Relaxed point defects in Rb2O (Fm-3m)

Each is one defect in a periodic cell, named by the atoms that it adds and removes. Nearby atoms may have rearranged, and its site needn't be the most stable one. Unless it was free, the lattice is the bulk crystal's, which may come from another functional.

One O vacancy (O15Rb32, charge +1, atomic moments summing to 0.4 μB), relaxed in r2SCAN:
47
Lattice="-6.7476 6.7476 -6.7476 6.7476 6.7476 -6.7476 -6.7476 -6.7476 -6.7476" pbc="T T T"
Rb -5.062 5.067 -15.163
Rb -5.062 8.429 -15.162
O -3.36 3.358 -13.499
Rb -8.413 1.681 -11.815
Rb -5.084 1.686 -11.816
Rb -5.064 5.066 -11.835
Rb -1.684 5.086 -11.816
Rb -1.686 8.41 -11.816
Rb -1.763 1.764 -11.735
Rb -1.761 11.733 -11.736
O -10.135 0.001 -10.141
O -3.358 0 -10.142
O -6.748 3.389 -10.11
O 0 3.36 -10.139
O -3.39 6.75 -10.108
O 0 10.137 -10.139
Rb -4.986 4.983 -8.516
Rb -8.432 -1.663 -8.432
Rb -5.062 -1.663 -8.433
Rb -1.683 -1.681 -8.413
Rb -8.43 1.668 -8.432
Rb -5.062 1.661 -8.433
Rb -1.683 1.685 -8.413
Rb -1.666 5.064 -8.433
Rb 1.663 5.066 -8.435
Rb -1.665 8.434 -8.433
Rb 1.663 8.43 -8.434
O -3.389 -3.39 -6.751
O -6.748 0.001 -6.751
O 0.001 0.001 -6.752
O -3.389 3.391 -6.751
O 3.388 3.392 -6.752
O -0.001 6.749 -6.752
Rb -5.064 -1.664 -5.069
Rb -1.684 -1.681 -5.088
Rb -5.065 1.666 -5.069
Rb -1.686 1.681 -5.087
Rb 1.683 1.685 -5.088
Rb -1.663 5.066 -5.068
Rb 1.665 5.065 -5.068
Rb -4.986 -4.985 -4.989
Rb -4.985 4.986 -4.988
O -3.36 0.001 -3.362
O 0 3.361 -3.363
Rb -1.764 -1.759 -1.766
Rb -1.763 1.765 -1.766
Rb 1.76 1.762 -1.765
